Relaxed crystal structures

GdI2Br (C2/m), relaxed in r2SCAN+rVV10:
{"group": "C2/m", "cell": {"a": 7.546, "b": 12.703, "c": 7.322, "beta": 109.37}, "sites": [["Gd", "4g", 0, 0.1632, 0], ["I", "8j", 0.2487, 0.1681, 0.7461], ["Br", "4i", 0.2149, 0, 0.2337]]}

GdH2Br (R-3m), relaxed in r2SCAN+rVV10:
{"group": "R-3m", "cell": {"a": 3.79, "c": 30.958}, "sites": [["Gd", "6c", 0, 0, 0.3857], ["Br", "6c", 0, 0, 0.218], ["H", "6c", 0, 0, 0.313], ["H", "6c", 0, 0, 0.0457]]}

GdHBr (R-3m), relaxed in r2SCAN+rVV10:
{"group": "R-3m", "cell": {"a": 3.755, "c": 30.645}, "sites": [["Gd", "6c", 0, 0, 0.3836], ["Br", "6c", 0, 0, 0.2188], ["H", "6c", 0, 0, 0.3118]]}

Gd2CBr2 (R-3m), relaxed in r2SCAN+rVV10:
{"group": "R-3m", "cell": {"a": 3.794, "c": 29.264}, "sites": [["C", "3a", 0, 0, 0], ["Gd", "6c", 0, 0, 0.3797], ["Br", "6c", 0, 0, 0.2208]]}

Gd2NBr2 (R-3m), relaxed in r2SCAN+rVV10:
{"group": "R-3m", "cell": {"a": 3.697, "c": 29.131}, "sites": [["N", "3a", 0, 0, 0], ["Gd", "6c", 0, 0, 0.3778], ["Br", "6c", 0, 0, 0.2214]]}

Gd4N3Br3 (C2/m), relaxed in r2SCAN+rVV10:
{"group": "C2/m", "cell": {"a": 6.346, "b": 10.993, "c": 12.687, "beta": 99.71}, "sites": [["Gd", "4g", 0, 0.3334, 0], ["Gd", "4i", 0.7499, 0, 0.2102], ["Gd", "8j", 0.231, 0.1604, 0.21], ["N", "4i", 0.4127, 0, 0.1235], ["N", "8j", 0.856, 0.1855, 0.1236], ["Br", "4i", 0.1275, 0, 0.3771], ["Br", "8j", 0.1235, 0.3331, 0.3671]]}

Gd3N2Br3 (P21/m), relaxed in r2SCAN+rVV10:
{"group": "P2_1/m", "cell": {"a": 10.89, "b": 3.666, "c": 9.513, "beta": 93.75}, "sites": [["Gd", "2e", 0.0824, 0.25, 0.1302], ["Gd", "2e", 0.7479, 0.25, 0.146], ["Gd", "2e", 0.4381, 0.75, 0.1352], ["N", "2e", 0.8934, 0.25, 0.0058], ["N", "2e", 0.6238, 0.75, 0.0218], ["Br", "2e", 0.8996, 0.75, 0.3255], ["Br", "2e", 0.5497, 0.25, 0.3449], ["Br", "2e", 0.2375, 0.75, 0.3267]]}

GdBrCl (R3m), relaxed in r2SCAN+rVV10:
{"group": "R3m", "cell": {"a": 3.795, "c": 20.095}, "sites": [["Gd", "3a", 0, 0, 0], ["Br", "3a", 0, 0, 0.4285], ["Cl", "3a", 0, 0, 0.2478]]}

GdBrF (R3m), relaxed in r2SCAN+rVV10:
{"group": "R3m", "cell": {"a": 3.674, "c": 16.945}, "sites": [["Gd", "3a", 0, 0, 0], ["Br", "3a", 0, 0, 0.4522], ["F", "3a", 0, 0, 0.2682]]}
